Relaxed structures from a DFT study of the etch step (*O)SiCl3 + HF(g) → *OH + SiCl3F(g) (HF breaking the last Si-O back bond; once the site has reacted with 1 HCl) on α-quartz SiO2(0001) with 9.7 geminal silanols per nm²

They can include metastable forms, forms that only their symmetry keeps from distorting, and reference structures, such as a clean host or a free molecule. Many lattices were held, and may come from another functional. Learned potentials proposed many of the starting structures, and made any amorphous part.

A slab (3 Cl, 27 H, 82 O and 35 Si atoms), relaxed in r2SCAN+rVV10 with the first 56 atoms held:
147
Lattice="12.8783 0 0 -6.4392 11.153 0 0 0 25" pbc="T T F"
O 4.898 0.035 6
H 0.004 0.703 6.009
O 0.299 1.628 6
H 8.283 2.296 6.009
O 8.578 3.221 6
H 3.683 3.89 6.009
O 3.978 4.815 6
H -0.916 5.483 6.009
O -0.621 6.408 6
H 7.363 7.076 6.009
O 7.658 8.001 6
H 2.764 8.669 6.009
O 3.058 9.595 6
H -1.836 10.263 6.009
H 6.634 0.006 6.192
H 2.035 1.599 6.192
H 10.314 3.192 6.192
H 5.714 4.786 6.192
H 1.115 6.379 6.192
H -3.484 7.972 6.192
H 4.794 9.565 6.192
O 7.541 0.274 6.441
O 2.942 1.867 6.441
O -1.658 3.46 6.441
O 6.621 5.053 6.441
O 2.022 6.647 6.441
O -2.578 8.24 6.441
O 5.701 9.833 6.441
Si 4.106 0.968 7.098
Si -0.493 2.562 7.098
Si 7.786 4.155 7.098
Si 3.187 5.748 7.098
Si -1.413 7.341 7.098
Si 6.866 8.935 7.098
Si 2.267 10.528 7.098
O 9.677 0.513 7.697
O 5.077 2.107 7.697
O 0.478 3.7 7.697
O 8.757 5.293 7.697
O 4.157 6.887 7.697
O -0.442 8.48 7.697
O -5.042 10.073 7.697
O -0.869 1.538 8.291
O 7.41 3.131 8.291
O 2.81 4.724 8.291
O -1.789 6.317 8.291
O 6.49 7.911 8.291
O 1.891 9.504 8.291
O -2.709 11.097 8.291
Si 10.744 0.739 8.89
Si 6.144 2.333 8.89
Si 1.545 3.926 8.89
Si -3.054 5.519 8.89
Si 5.225 7.113 8.89
Si 0.625 8.706 8.89
Si -3.974 10.299 8.89
O 6.568 0.904 9.51
O 2.053 2.53 9.529
O 10.312 4.105 9.489
O 5.714 5.695 9.469
O 1.093 7.287 9.484
O -3.478 8.89 9.489
O 4.8 10.465 9.453
O 10.062 1.568 10.091
O 5.475 3.172 10.096
O 0.861 4.771 10.093
O 9.146 6.377 10.093
O 4.496 7.929 10.07
O -0.075 9.531 10.096
O -4.649 11.147 10.081
Si 4.446 9.432 10.643
Si 1.755 1.47 10.718
Si 10.024 3.063 10.691
Si 5.439 4.67 10.684
Si 0.837 6.263 10.706
Si -3.75 7.872 10.717
Si -0.154 11.017 10.716
O 2.962 9.706 11.215
O 0.278 1.692 11.332
O 8.552 3.275 11.317
O 3.983 4.869 11.35
O 4.837 0.038 11.427
O -0.585 6.481 11.438
O 7.695 8.162 11.407
O -1.73 3.282 11.834
O 6.581 4.93 11.798
O 2.001 6.514 11.803
O -2.598 8.089 11.831
O 5.508 9.608 11.832
O 7.402 0.105 11.861
O 2.85 1.654 11.908
Si 7.882 4.23 12.438
Si 2.322 10.592 12.404
Si -0.43 2.584 12.478
Si 3.295 5.82 12.459
Si -1.33 7.401 12.545
Si 6.881 9.061 12.48
Si 4.156 0.972 12.558
O 9.796 0.567 12.9
O 8.99 5.288 12.931
O -5.085 10.33 12.902
O 5.233 2.072 13.047
O 0.652 3.661 13.004
O 4.376 6.889 12.978
O -0.295 8.506 13.121
H -5.56 10.958 13.464
O -0.841 1.653 13.737
O 7.432 3.389 13.738
O 2.007 9.659 13.686
O 2.824 4.969 13.754
O -1.809 6.551 13.83
O 6.51 8.193 13.792
O 3.765 0.139 13.909
Si 10.723 0.817 14.213
Si 6.218 2.477 14.273
Si 1.565 4.104 14.261
Si -2.975 5.506 14.264
Si 5.301 7.239 14.271
Si 0.787 8.801 14.29
O -2.065 4.25 14.76
O 6.08 5.984 14.931
O 4.901 10.659 14.885
O 7.033 1.261 14.965
O 2.327 2.897 15.05
O 1.473 7.506 14.968
H 10.389 3.423 15.081
H 1.029 6.642 15.127
H 4.486 9.8 15.092
H 6.679 0.392 15.234
H 8.908 1.631 15.241
O 9.875 1.77 15.239
H -0.347 4.782 15.165
H 5.673 5.121 15.152
H 4.379 3.212 15.335
O 5.333 3.394 15.303
O 0.612 4.984 15.253
H 8.007 6.111 15.299
H 3.393 7.798 15.297
O 4.337 8.043 15.322
O 0.121 9.787 15.422
Si -3.162 10.842 15.356
O 8.96 6.011 15.468
H 1.795 2.282 15.572
Cl -2.979 8.849 15.592
Cl 1.333 0.103 15.833
H -0.553 9.409 15.997
Cl 4.37 0.624 16.798

A slab (3 Cl, 1 F, 28 H, 82 O and 35 Si atoms), relaxed in r2SCAN+rVV10 with the first 56 atoms held:
149
Lattice="12.8783 0 0 -6.4392 11.153 0 0 0 25" pbc="T T F"
O 4.898 0.035 6
H 0.004 0.703 6.009
O 0.299 1.628 6
H 8.283 2.296 6.009
O 8.578 3.221 6
H 3.683 3.89 6.009
O 3.978 4.815 6
H -0.916 5.483 6.009
O -0.621 6.408 6
H 7.363 7.076 6.009
O 7.658 8.001 6
H 2.764 8.669 6.009
O 3.058 9.595 6
H -1.836 10.263 6.009
H 6.634 0.006 6.192
H 2.035 1.599 6.192
H 10.314 3.192 6.192
H 5.714 4.786 6.192
H 1.115 6.379 6.192
H -3.484 7.972 6.192
H 4.794 9.565 6.192
O 7.541 0.274 6.441
O 2.942 1.867 6.441
O -1.658 3.46 6.441
O 6.621 5.053 6.441
O 2.022 6.647 6.441
O -2.578 8.24 6.441
O 5.701 9.833 6.441
Si 4.106 0.968 7.098
Si -0.493 2.562 7.098
Si 7.786 4.155 7.098
Si 3.187 5.748 7.098
Si -1.413 7.341 7.098
Si 6.866 8.935 7.098
Si 2.267 10.528 7.098
O 9.677 0.513 7.697
O 5.077 2.107 7.697
O 0.478 3.7 7.697
O 8.757 5.293 7.697
O 4.157 6.887 7.697
O -0.442 8.48 7.697
O -5.042 10.073 7.697
O -0.869 1.538 8.291
O 7.41 3.131 8.291
O 2.81 4.724 8.291
O -1.789 6.317 8.291
O 6.49 7.911 8.291
O 1.891 9.504 8.291
O -2.709 11.097 8.291
Si 10.744 0.739 8.89
Si 6.144 2.333 8.89
Si 1.545 3.926 8.89
Si -3.054 5.519 8.89
Si 5.225 7.113 8.89
Si 0.625 8.706 8.89
Si -3.974 10.299 8.89
O 4.82 10.455 9.398
O 6.538 0.905 9.533
O 10.326 4.098 9.463
O 5.706 5.698 9.477
O 1.103 7.295 9.496
O -3.502 8.873 9.46
O 2.078 2.553 9.582
O 1.815 0 10.091
O 10.057 1.561 10.093
O 5.486 3.177 10.101
O 0.845 4.78 10.077
O 9.133 6.358 10.094
O 4.491 7.929 10.068
O -0.068 9.538 10.1
Si 4.434 9.446 10.591
Si 10.026 3.068 10.672
Si 5.441 4.672 10.695
Si 0.838 6.262 10.712
Si -3.751 7.861 10.695
Si -0.153 11.015 10.746
Si 1.792 1.467 10.759
O 2.96 9.764 11.144
O 8.563 3.328 11.293
O 0.307 1.684 11.356
O 3.987 4.849 11.373
O 7.687 8.149 11.388
O 4.861 0.004 11.515
O -0.574 6.496 11.451
O -1.731 3.274 11.813
O 6.583 4.953 11.804
O 2.004 6.489 11.813
O -2.563 8.106 11.753
O 5.499 9.656 11.773
O 7.42 0.129 11.872
O 2.865 1.573 11.992
Si 7.902 4.272 12.429
Si 6.827 9.043 12.421
Si 2.354 10.614 12.376
Si -0.426 2.602 12.467
Si 3.286 5.786 12.486
Si -1.324 7.44 12.537
Si 4.173 0.904 12.674
O -5.079 10.298 12.843
O 9.822 0.582 12.899
O 8.981 5.349 12.947
O 0.62 3.728 12.953
O 4.352 6.864 13.012
O -0.293 8.558 13.106
O 5.225 2.021 13.172
H -5.476 10.894 13.499
H -4.046 9.384 13.586
O 2.079 9.613 13.61
O -0.825 1.694 13.747
O 7.471 3.384 13.699
O 2.814 4.923 13.775
O -1.799 6.604 13.826
O 6.429 8.254 13.757
O 3.816 0.032 14.039
F -3.662 8.687 14.121
Si 10.741 0.851 14.218
Si 0.822 8.835 14.249
Si 6.268 2.516 14.313
Si 1.508 4.106 14.25
Si -2.978 5.586 14.279
Si 5.267 7.273 14.292
O -2.076 4.311 14.755
O 4.93 10.693 14.886
O 2.158 2.824 15.012
O 6.102 6.079 14.978
O 1.449 7.533 14.967
O 7.078 1.352 15.089
H 10.378 3.488 15.082
H 0.994 6.671 15.109
H 4.499 9.842 15.099
H 6.798 0.421 15.237
O 9.891 1.801 15.238
H -0.385 4.826 15.157
O 0.579 5.02 15.233
H 5.75 5.182 15.171
H 8.922 1.66 15.263
O 5.43 3.542 15.282
H 8.049 6.275 15.331
H 3.357 7.841 15.309
O 4.3 8.088 15.329
H 4.496 3.328 15.417
O 0.25 9.902 15.355
H 1.582 2.263 15.543
O 8.983 6.071 15.505
Si -3.008 10.921 15.585
Cl -5.026 11.017 15.87
H -0.412 9.573 15.982
Cl -2.428 9.192 16.518
Cl 4.269 1.174 16.794

A slab (3 Cl, 1 F, 28 H, 82 O and 35 Si atoms), relaxed in r2SCAN+rVV10 with the first 56 atoms held:
149
Lattice="12.8783 0 0 -6.4392 11.153 0 0 0 25" pbc="T T F"
O 4.898 0.035 6
H 0.004 0.703 6.009
O 0.299 1.628 6
H 8.283 2.296 6.009
O 8.578 3.221 6
H 3.683 3.89 6.009
O 3.978 4.815 6
H -0.916 5.483 6.009
O -0.621 6.408 6
H 7.363 7.076 6.009
O 7.658 8.001 6
H 2.764 8.669 6.009
O 3.058 9.595 6
H -1.836 10.263 6.009
H 6.634 0.006 6.192
H 2.035 1.599 6.192
H 10.314 3.192 6.192
H 5.714 4.786 6.192
H 1.115 6.379 6.192
H -3.484 7.972 6.192
H 4.794 9.565 6.192
O 7.541 0.274 6.441
O 2.942 1.867 6.441
O -1.658 3.46 6.441
O 6.621 5.053 6.441
O 2.022 6.647 6.441
O -2.578 8.24 6.441
O 5.701 9.833 6.441
Si 4.106 0.968 7.098
Si -0.493 2.562 7.098
Si 7.786 4.155 7.098
Si 3.187 5.748 7.098
Si -1.413 7.341 7.098
Si 6.866 8.935 7.098
Si 2.267 10.528 7.098
O 9.677 0.513 7.697
O 5.077 2.107 7.697
O 0.478 3.7 7.697
O 8.757 5.293 7.697
O 4.157 6.887 7.697
O -0.442 8.48 7.697
O -5.042 10.073 7.697
O -0.869 1.538 8.291
O 7.41 3.131 8.291
O 2.81 4.724 8.291
O -1.789 6.317 8.291
O 6.49 7.911 8.291
O 1.891 9.504 8.291
O -2.709 11.097 8.291
Si 10.744 0.739 8.89
Si 6.144 2.333 8.89
Si 1.545 3.926 8.89
Si -3.054 5.519 8.89
Si 5.225 7.113 8.89
Si 0.625 8.706 8.89
Si -3.974 10.299 8.89
O 6.658 0.913 9.452
O 2.051 2.527 9.528
O 10.297 4.107 9.501
O 5.695 5.691 9.483
O 1.082 7.287 9.502
O -3.497 8.878 9.47
O 4.794 10.472 9.474
O 10.051 1.573 10.086
O 5.476 3.157 10.107
O 0.846 4.757 10.085
O 9.131 6.376 10.092
O 4.515 7.94 10.08
O -0.062 9.542 10.084
O -4.646 11.137 10.096
Si 1.758 1.471 10.723
Si 10.005 3.063 10.702
Si 5.421 4.658 10.695
Si 0.804 6.243 10.704
Si -3.759 7.874 10.706
Si 4.458 9.438 10.669
Si -0.113 11.044 10.657
O 4.849 0.143 11.239
O 0.28 1.694 11.339
O 2.983 9.694 11.274
O 8.544 3.282 11.354
O 3.959 4.846 11.357
O -0.645 6.421 11.397
O 7.714 8.189 11.445
O 7.406 0.114 11.842
O -1.746 3.274 11.841
O 6.554 4.917 11.818
O 1.947 6.465 11.828
O -2.594 8.113 11.797
O 5.541 9.63 11.844
O 2.847 1.635 11.917
Si 2.314 10.608 12.429
Si 4.171 0.902 12.497
Si -0.435 2.593 12.476
Si 7.851 4.222 12.477
Si 3.251 5.777 12.474
Si -1.339 7.388 12.495
Si 6.869 9.031 12.534
O 9.79 0.589 12.915
O 0.618 3.696 12.998
O 8.933 5.302 12.987
O 4.309 6.872 12.987
O -0.235 8.463 12.973
O 5.225 1.962 13.105
O -5.11 10.275 13.101
H -3.435 10.522 13.574
O 1.955 9.72 13.734
H -5.613 10.834 13.713
O -2.595 11.011 13.702
O -0.84 1.683 13.756
O 7.379 3.37 13.764
O 2.807 4.924 13.78
O -1.842 6.62 13.82
O 6.457 8.127 13.801
Si 10.724 0.842 14.222
Si 0.67 8.88 14.247
Si 6.183 2.438 14.319
Si 1.52 4.089 14.282
Si -3.026 5.613 14.298
Si 5.219 7.214 14.29
O -2.144 4.355 14.843
H -1.163 10.005 14.819
O 4.93 10.674 14.86
O 2.231 2.827 15.036
O 5.963 5.96 14.984
O 7.004 1.27 15.086
H 10.319 3.513 15.127
O 1.353 7.667 15.072
H 4.5 9.824 15.082
H 6.654 0.364 15.235
H -0.367 4.814 15.207
H 5.559 5.09 15.182
H 0.931 6.798 15.228
O -0.266 9.859 15.172
H 8.912 1.62 15.286
O 9.876 1.777 15.262
H 4.301 3.147 15.304
O 5.252 3.347 15.318
O 0.596 5.002 15.27
H 7.96 6.227 15.316
H 3.32 7.879 15.294
O 4.274 8.079 15.31
O 8.922 6.249 15.45
H 1.707 2.209 15.558
F -3.065 9.279 15.913
Cl -5.34 11.009 16.493
Si -3.537 10.268 17.045
Cl 4.236 0.615 17.213
Cl -3.701 9.246 18.761

A slab (3 Cl, 1 F, 28 H, 82 O and 35 Si atoms), relaxed in r2SCAN+rVV10 with the first 56 atoms held:
149
Lattice="12.8783 0 0 -6.4392 11.153 0 0 0 25" pbc="T T F"
O 4.898 0.035 6
H 0.004 0.703 6.009
O 0.299 1.628 6
H 8.283 2.296 6.009
O 8.578 3.221 6
H 3.683 3.89 6.009
O 3.978 4.815 6
H -0.916 5.483 6.009
O -0.621 6.408 6
H 7.363 7.076 6.009
O 7.658 8.001 6
H 2.764 8.669 6.009
O 3.058 9.595 6
H -1.836 10.263 6.009
H 6.634 0.006 6.192
H 2.035 1.599 6.192
H 10.314 3.192 6.192
H 5.714 4.786 6.192
H 1.115 6.379 6.192
H -3.484 7.972 6.192
H 4.794 9.565 6.192
O 7.541 0.274 6.441
O 2.942 1.867 6.441
O -1.658 3.46 6.441
O 6.621 5.053 6.441
O 2.022 6.647 6.441
O -2.578 8.24 6.441
O 5.701 9.833 6.441
Si 4.106 0.968 7.098
Si -0.493 2.562 7.098
Si 7.786 4.155 7.098
Si 3.187 5.748 7.098
Si -1.413 7.341 7.098
Si 6.866 8.935 7.098
Si 2.267 10.528 7.098
O 9.677 0.513 7.697
O 5.077 2.107 7.697
O 0.478 3.7 7.697
O 8.757 5.293 7.697
O 4.157 6.887 7.697
O -0.442 8.48 7.697
O -5.042 10.073 7.697
O -0.869 1.538 8.291
O 7.41 3.131 8.291
O 2.81 4.724 8.291
O -1.789 6.317 8.291
O 6.49 7.911 8.291
O 1.891 9.504 8.291
O -2.709 11.097 8.291
Si 10.744 0.739 8.89
Si 6.144 2.333 8.89
Si 1.545 3.926 8.89
Si -3.054 5.519 8.89
Si 5.225 7.113 8.89
Si 0.625 8.706 8.89
Si -3.974 10.299 8.89
O 6.563 0.901 9.502
O 2.053 2.527 9.517
O 10.313 4.107 9.49
O 5.726 5.697 9.466
O 1.066 7.282 9.492
O -3.46 8.898 9.5
O 4.801 10.464 9.451
O 10.07 1.568 10.093
O 5.472 3.171 10.093
O 0.864 4.766 10.1
O 9.151 6.383 10.094
O 4.49 7.928 10.066
O -0.075 9.53 10.098
O -4.654 11.147 10.08
Si 4.444 9.431 10.641
Si 1.754 1.474 10.712
Si 10.03 3.063 10.692
Si 5.438 4.67 10.676
Si 0.837 6.256 10.717
Si -3.733 7.877 10.724
Si -0.161 11.019 10.711
O 2.96 9.713 11.209
O 0.281 1.708 11.328
O 8.55 3.26 11.305
O 3.98 4.883 11.328
O 4.831 0.034 11.424
O 7.721 8.186 11.418
O -0.576 6.443 11.487
O 7.398 0.116 11.848
O -1.726 3.292 11.835
O 6.576 4.916 11.798
O 2.012 6.532 11.793
O -2.577 8.067 11.847
O 5.508 9.597 11.828
O 2.855 1.666 11.893
Si 7.873 4.204 12.428
Si 3.307 5.835 12.447
Si 2.318 10.607 12.391
Si -0.424 2.593 12.482
Si 6.885 9.071 12.486
Si 4.152 0.977 12.552
Si -1.321 7.38 12.576
O 9.791 0.587 12.88
O 8.99 5.266 12.909
O -5.12 10.364 12.92
O 5.238 2.071 13.034
O 0.658 3.661 13.027
O 4.395 6.897 12.962
O -0.282 8.448 13.197
H -5.629 10.984 13.462
O -0.844 1.648 13.727
O 7.44 3.362 13.732
O 2.847 4.973 13.731
O 2.002 9.686 13.676
O 6.532 8.18 13.786
O 3.748 0.152 13.898
O -1.847 6.537 13.882
Si 10.726 0.801 14.194
Si 6.218 2.455 14.271
Si 1.612 4.092 14.262
Si -3.019 5.441 14.267
Si 5.319 7.23 14.262
Si 0.841 8.786 14.325
O -2.083 4.208 14.751
O 4.917 10.625 14.814
O 7.026 1.225 14.95
O 6.094 5.96 14.903
O 1.64 7.498 14.902
O 2.422 2.891 15.01
H 10.383 3.377 15.082
H 5.677 5.106 15.142
H 4.506 9.774 15.064
H 6.654 0.382 15.27
H 8.917 1.584 15.255
O 9.884 1.725 15.25
H 4.379 3.196 15.32
O 5.339 3.365 15.308
H -0.258 4.749 15.278
O 0.699 4.944 15.307
H 7.962 6.054 15.298
H 1.171 6.713 15.25
H -1.274 6.994 15.339
H 3.416 7.793 15.281
O 4.366 8.027 15.323
Si -3.238 10.833 15.32
O 8.915 5.935 15.469
Cl -3.265 8.837 15.461
O 0.162 9.719 15.484
H 1.914 2.287 15.57
Cl 1.296 0.237 15.835
H -0.384 9.235 16.118
F -0.849 7.204 16.168
Cl 4.361 0.481 16.791

A slab (3 Cl, 1 F, 28 H, 82 O and 35 Si atoms), relaxed in r2SCAN+rVV10 with the first 56 atoms held:
149
Lattice="12.8783 0 0 -6.4392 11.153 0 0 0 25" pbc="T T F"
O 4.898 0.035 6
H 0.004 0.703 6.009
O 0.299 1.628 6
H 8.283 2.296 6.009
O 8.578 3.221 6
H 3.683 3.89 6.009
O 3.978 4.815 6
H -0.916 5.483 6.009
O -0.621 6.408 6
H 7.363 7.076 6.009
O 7.658 8.001 6
H 2.764 8.669 6.009
O 3.058 9.595 6
H -1.836 10.263 6.009
H 6.634 0.006 6.192
H 2.035 1.599 6.192
H 10.314 3.192 6.192
H 5.714 4.786 6.192
H 1.115 6.379 6.192
H -3.484 7.972 6.192
H 4.794 9.565 6.192
O 7.541 0.274 6.441
O 2.942 1.867 6.441
O -1.658 3.46 6.441
O 6.621 5.053 6.441
O 2.022 6.647 6.441
O -2.578 8.24 6.441
O 5.701 9.833 6.441
Si 4.106 0.968 7.098
Si -0.493 2.562 7.098
Si 7.786 4.155 7.098
Si 3.187 5.748 7.098
Si -1.413 7.341 7.098
Si 6.866 8.935 7.098
Si 2.267 10.528 7.098
O 9.677 0.513 7.697
O 5.077 2.107 7.697
O 0.478 3.7 7.697
O 8.757 5.293 7.697
O 4.157 6.887 7.697
O -0.442 8.48 7.697
O -5.042 10.073 7.697
O -0.869 1.538 8.291
O 7.41 3.131 8.291
O 2.81 4.724 8.291
O -1.789 6.317 8.291
O 6.49 7.911 8.291
O 1.891 9.504 8.291
O -2.709 11.097 8.291
Si 10.744 0.739 8.89
Si 6.144 2.333 8.89
Si 1.545 3.926 8.89
Si -3.054 5.519 8.89
Si 5.225 7.113 8.89
Si 0.625 8.706 8.89
Si -3.974 10.299 8.89
O 6.56 0.9 9.502
O 2.058 2.527 9.513
O 10.311 4.109 9.495
O 5.737 5.702 9.469
O 1.077 7.278 9.475
O -3.463 8.898 9.505
O 4.798 10.467 9.458
O 10.063 1.576 10.091
O 5.481 3.177 10.096
O 0.851 4.758 10.093
O 9.151 6.381 10.097
O 4.488 7.928 10.063
O -0.075 9.525 10.1
O -4.653 11.146 10.079
Si 4.44 9.428 10.644
Si 1.756 1.473 10.706
Si 10.031 3.069 10.702
Si 5.451 4.677 10.683
Si 0.824 6.253 10.695
Si -3.748 7.875 10.726
Si -0.163 11.015 10.71
O 2.95 9.701 11.202
O 0.282 1.704 11.318
O 3.988 4.903 11.324
O 4.826 0.025 11.418
O 8.572 3.294 11.353
O -0.604 6.457 11.428
O 7.704 8.181 11.412
O 7.395 0.111 11.848
O -1.714 3.293 11.837
O 6.584 4.924 11.81
O 1.974 6.512 11.794
O 5.501 9.601 11.833
O 2.854 1.667 11.889
O -2.603 8.06 11.864
Si 3.294 5.851 12.434
Si 2.314 10.595 12.387
Si 4.153 0.978 12.543
Si -0.416 2.583 12.478
Si 7.867 4.221 12.479
Si -1.319 7.379 12.544
Si 6.868 9.05 12.496
O 9.798 0.565 12.872
O 4.325 6.97 12.933
O -5.133 10.34 12.94
O 5.248 2.064 13.016
O 0.668 3.648 13.025
O 8.964 5.286 13.011
O -0.28 8.45 13.157
H -5.659 10.976 13.448
O -0.832 1.623 13.714
O 2.861 4.97 13.719
O 1.998 9.676 13.675
O 7.425 3.348 13.757
O 6.506 8.143 13.778
O 3.748 0.163 13.896
O -1.778 6.498 13.851
Si 10.736 0.777 14.182
Si 1.636 4.078 14.248
Si 5.274 7.211 14.245
Si 6.21 2.426 14.277
Si -2.938 5.412 14.287
Si 0.833 8.768 14.302
O -2.025 4.147 14.729
O 5.945 5.882 14.824
O 4.914 10.613 14.83
O 7.034 1.187 14.927
O 1.609 7.473 14.886
O 2.441 2.869 14.988
H 10.425 3.303 15.021
H 5.514 5.062 15.117
H 4.519 9.743 15.054
H 8.924 1.584 15.218
O 9.891 1.722 15.224
H 1.154 6.67 15.212
H 6.654 0.357 15.266
H 4.34 3.098 15.31
O 5.3 3.264 15.342
H -0.23 4.706 15.267
O 0.721 4.92 15.306
H -1.255 6.97 15.307
H 3.406 7.807 15.296
O 4.353 8.048 15.316
Si -3.246 10.805 15.298
Cl -3.305 8.806 15.362
H 1.927 2.253 15.53
O 9.058 5.947 15.529
O 0.139 9.68 15.469
Cl 1.303 0.229 15.848
H -0.396 9.191 16.107
F -0.931 7.134 16.192
H 9.428 5.875 16.413
Cl 4.365 0.38 16.799

A slab (3 Cl, 1 F, 28 H, 82 O and 35 Si atoms), relaxed in r2SCAN+rVV10 with the first 56 atoms held:
149
Lattice="12.8783 0 0 -6.4392 11.153 0 0 0 25" pbc="T T F"
O 4.898 0.035 6
H 0.004 0.703 6.009
O 0.299 1.628 6
H 8.283 2.296 6.009
O 8.578 3.221 6
H 3.683 3.89 6.009
O 3.978 4.815 6
H -0.916 5.483 6.009
O -0.621 6.408 6
H 7.363 7.076 6.009
O 7.658 8.001 6
H 2.764 8.669 6.009
O 3.058 9.595 6
H -1.836 10.263 6.009
H 6.634 0.006 6.192
H 2.035 1.599 6.192
H 10.314 3.192 6.192
H 5.714 4.786 6.192
H 1.115 6.379 6.192
H -3.484 7.972 6.192
H 4.794 9.565 6.192
O 7.541 0.274 6.441
O 2.942 1.867 6.441
O -1.658 3.46 6.441
O 6.621 5.053 6.441
O 2.022 6.647 6.441
O -2.578 8.24 6.441
O 5.701 9.833 6.441
Si 4.106 0.968 7.098
Si -0.493 2.562 7.098
Si 7.786 4.155 7.098
Si 3.187 5.748 7.098
Si -1.413 7.341 7.098
Si 6.866 8.935 7.098
Si 2.267 10.528 7.098
O 9.677 0.513 7.697
O 5.077 2.107 7.697
O 0.478 3.7 7.697
O 8.757 5.293 7.697
O 4.157 6.887 7.697
O -0.442 8.48 7.697
O -5.042 10.073 7.697
O -0.869 1.538 8.291
O 7.41 3.131 8.291
O 2.81 4.724 8.291
O -1.789 6.317 8.291
O 6.49 7.911 8.291
O 1.891 9.504 8.291
O -2.709 11.097 8.291
Si 10.744 0.739 8.89
Si 6.144 2.333 8.89
Si 1.545 3.926 8.89
Si -3.054 5.519 8.89
Si 5.225 7.113 8.89
Si 0.625 8.706 8.89
Si -3.974 10.299 8.89
O 6.569 0.905 9.509
O 2.05 2.527 9.521
O 10.312 4.106 9.49
O 5.714 5.695 9.473
O 1.1 7.288 9.483
O -3.475 8.892 9.492
O 4.798 10.466 9.458
O 10.061 1.569 10.09
O 5.47 3.169 10.094
O 0.867 4.771 10.097
O 9.147 6.377 10.094
O 4.494 7.928 10.069
O -0.078 9.53 10.095
O -4.652 11.148 10.08
Si 4.441 9.429 10.645
Si 1.752 1.473 10.715
Si 10.023 3.063 10.691
Si 5.428 4.666 10.682
Si 0.847 6.265 10.706
Si -3.747 7.873 10.719
Si -0.157 11.017 10.713
O 2.955 9.697 11.216
O 0.28 1.704 11.334
O 8.55 3.278 11.314
O 3.97 4.862 11.342
O 4.833 0.042 11.421
O -0.579 6.485 11.43
O 7.698 8.166 11.407
O -1.736 3.281 11.838
O 6.564 4.916 11.805
O 2.008 6.519 11.806
O -2.595 8.084 11.837
O 5.503 9.598 11.834
O 7.397 0.102 11.859
O 2.851 1.666 11.899
Si 7.867 4.219 12.437
Si 2.313 10.583 12.405
Si 4.154 0.982 12.55
Si -0.436 2.583 12.487
Si 3.295 5.81 12.464
Si -1.324 7.394 12.543
Si 6.881 9.06 12.481
O 9.79 0.558 12.894
O 8.956 5.297 12.938
O -5.095 10.336 12.903
O 5.234 2.081 13.037
O 0.629 3.666 13.032
O 4.396 6.858 12.986
O -0.296 8.492 13.139
H -5.573 10.958 13.468
O -0.847 1.634 13.732
O 7.439 3.371 13.74
O 1.996 9.657 13.69
O 2.82 4.956 13.752
O -1.803 6.513 13.81
O 6.52 8.184 13.791
O 3.756 0.16 13.901
Si 10.723 0.791 14.206
Si -2.955 5.461 14.23
Si 6.217 2.464 14.272
Si 1.562 4.1 14.278
Si 5.321 7.22 14.276
Si 0.79 8.787 14.307
O -2.081 4.188 14.715
O 6.124 5.975 14.938
O 4.908 10.625 14.856
O 7.023 1.237 14.956
H 10.366 3.368 15.05
O 1.502 7.495 14.963
O 2.328 2.886 15.051
H 4.489 9.775 15.088
H 6.66 0.379 15.248
H 8.906 1.586 15.246
O 9.873 1.728 15.246
H 5.712 5.114 15.161
H 1.053 6.644 15.176
O 5.344 3.387 15.306
H -0.313 4.811 15.272
O 0.648 4.993 15.294
H 8.038 6.079 15.339
H 3.407 7.77 15.301
O 4.353 8.01 15.331
Si -3.171 10.841 15.341
H 4.39 3.208 15.35
O 0.121 9.757 15.449
O 8.998 5.961 15.479
Cl -2.989 8.848 15.525
H 1.803 2.283 15.594
Cl 1.329 0.101 15.836
H -0.477 9.348 16.084
H -2.802 6.231 16.747
Cl 4.367 0.598 16.795
F -1.955 6.35 17.15
